Relaxed crystal structures

TiNF (I41md), relaxed in HSE06:
{"group": "I4_1md", "cell": {"a": 3.866, "c": 9.924}, "sites": [["Ti", "4a", 0, 0, 0], ["N", "4a", 0, 0, 0.1781], ["F", "4a", 0, 0, 0.7392]]}

TiNF (Pmmn), relaxed in HSE06:
{"group": "Pmmn", "origin": 1, "cell": {"a": 3.921, "b": 3.036, "c": 6.381}, "sites": [["Ti", "2b", 0, 0.5, 0.1272], ["N", "2a", 0, 0, 0.9273], ["F", "2a", 0, 0, 0.3351]]}

Ba3NF3 (Pm-3m), relaxed in HSE06:
{"group": "Pm-3m", "cell": {"a": 5.518}, "sites": [["Ba", "3c", 0, 0.5, 0.5], ["N", "1b", 0.5, 0.5, 0.5], ["F", "3d", 0.5, 0, 0]]}

NbNF2 (P4mm), relaxed in HSE06:
{"group": "P4mm", "cell": {"a": 4.074, "c": 4.108}, "sites": [["Nb", "1a", 0, 0, 0.064], ["N", "1a", 0, 0, 0.4745], ["F", "2c", 0.5, 0, -0.0054]]}

Ba5N2F4 (P3m1), relaxed in HSE06:
{"group": "P3m1", "cell": {"a": 4.113, "c": 17.12}, "sites": [["Ba", "1a", 0, 0, 0], ["N", "1c", "2/3", "1/3", 0.0956], ["Ba", "1b", "1/3", "2/3", 0.171], ["F", "1a", 0, 0, 0.3028], ["Ba", "1c", "2/3", "1/3", 0.3862], ["N", "1b", "1/3", "2/3", 0.4819], ["Ba", "1a", 0, 0, 0.5573], ["F", "1c", "2/3", "1/3", 0.6886], ["Ba", "1b", "1/3", "2/3", 0.7718], ["F", "1a", 0, 0, 0.8126], ["F", "1b", "1/3", "2/3", 0.9188]]}

Ba4NF5 (P2/m), relaxed in HSE06:
{"group": "P2/m", "cell": {"a": 7.301, "b": 4.261, "c": 6.859, "beta": 92.2}, "sites": [["N", "1a", 0, 0, 0], ["F", "1e", 0.5, 0.5, 0], ["Ba", "2m", 0.309, 0, 0.2436], ["Ba", "2n", 0.8429, 0.5, 0.2175], ["F", "2m", 0.3428, 0, 0.6439], ["F", "2n", 0.8269, 0.5, 0.6172]]}

TiNF (Pbcm), relaxed in HSE06:
{"group": "Pbcm", "cell": {"a": 4.835, "b": 5.026, "c": 5.136}, "sites": [["Ti", "4d", 0.1727, 0.0066, 0.25], ["N", "4c", 0.9755, 0.25, 0], ["F", "4d", 0.4625, 0.3515, 0.25]]}

TiNF (P4/nmm), relaxed in HSE06:
{"group": "P4/nmm", "origin": 1, "cell": {"a": 3.762, "c": 5.21}, "sites": [["N", "2a", 0, 0, 0], ["Ti", "2c", 0, 0.5, 0.1286], ["F", "2c", 0, 0.5, 0.4664]]}

In2NF3 (I-42d), relaxed in HSE06:
{"group": "I-42d", "cell": {"a": 5.32, "c": 10.607}, "sites": [["In", "8d", 0.2012, 0.25, 0.125], ["N", "4a", 0, 0, 0], ["F", "4b", 0, 0, 0.5], ["F", "8c", 0, 0, 0.2727]]}
